Relaxed structures from a DFT study of gaseous SiMe(OMe)3; name: trimethoxy(methyl)silane

They can include metastable forms and fragments. An ion may have rearranged or come apart. Learned potentials proposed many of the starting structures.

The cation of SiMe(OMe)3 (4 C, 12 H, 3 O and 1 Si atoms, charge +1, doublet), relaxed in ωB97X-D3(BJ):
20
pbc="F F F"
Si 0.581 0.231 -0.111
C 2.065 1.192 -0.529
H 2.022 1.541 -1.573
H 2.157 2.072 0.127
H 2.965 0.57 -0.406
C -0.533 -2.133 -1.024
O 0.577 -1.272 -0.873
H -1.486 -1.588 -0.983
H -0.403 -2.654 -1.987
H -0.482 -2.909 -0.236
C -1.285 2.21 -0.588
O -0.869 0.89 -0.2
H -0.42 2.836 -0.854
H -1.824 2.667 0.252
H -1.956 2.124 -1.453
C -0.286 -1.168 2.113
O 0.752 -0.589 1.347
H -0.328 -2.251 1.882
H -1.256 -0.687 1.923
H 0.011 -1.082 3.171
